La2Ni2O5 (P42/m)

The starting structure is a guess, made by putting other elements into another crystal's structure, and relaxing or resizing it with learned potentials.

Method
Structure relaxed by HSE06 in a DFT program. Also run on that structure: the hybrid HISS+SOC. Relaxed separately: r2SCAN and the machine-learned potential MACE-MPA-0.

Computing times, on virtual CPUs of a shared Intel Xeon server
Method | k-points | One run
HSE06 | 3×3×4 | 1.8 min on 2 CPUs
r2SCAN | 3×3×4 | 75 s on 1 CPU
r2SCAN+rVV10 | 3×3×4 | 21 s on 1 CPU
HISS+SOC | 3×3×3 | 6 min on 6 CPUs
MACE-MPA-0 | n/a | under 1 s on 1 CPU
One run is the wall time to compute the 18-atom cell from scratch, at fixed geometry with those k-points, plus any analysis of its bands, orbitals and charges, which differs between methods. Semilocal runs correct the energies, forces and stresses of HISS+SOC for a coarse k-mesh, and a single run's time leaves them out.

The properties listed below are for a state with no moment on Ni. HISS is a doubly range-separated hybrid on PBE, with exact exchange only at middle range.

Structure
{"space_group": "P42/m (No. 84)", "abc_angstrom": [6.614, 6.614, 5.375], "angles": [90, 90, 90], "sites": [["O", "2e", 0, 0, 0.25], ["O", "8k", 0.4117, 0.2237, 0.256], ["Ni", "4j", 0.5883, 0.3246, 0], ["La", "4j", 0.1103, 0.2695, 0]]}

La has 8 O at 2.35 to 2.74 Å; Ni has 4 O at 1.90 to 1.92 Å.

Stability
At 0 K, PBEsol in a DFT program finds no imaginary vibration at the zone centre, though MACE-MPA-0 finds it unstable against strain.

Properties
Property | Method and value
Band gap (eV) | HSE06 gives 3.34, r2SCAN gives 1.03, HISS+SOC gives 4.47
Formation energy (eV/atom) | HSE06 gives −2.503, r2SCAN gives −2.530
Volume per atom (Å³) | HSE06 gives 13.06, r2SCAN gives 13.11, MACE-MPA-0 gives 13.90
Harmonic-mean electron mass (m_e) | r2SCAN gives 2.118, HISS+SOC gives 1.420
Highest TO phonon at Γ (cm⁻¹) | MACE-MPA-0 gives 533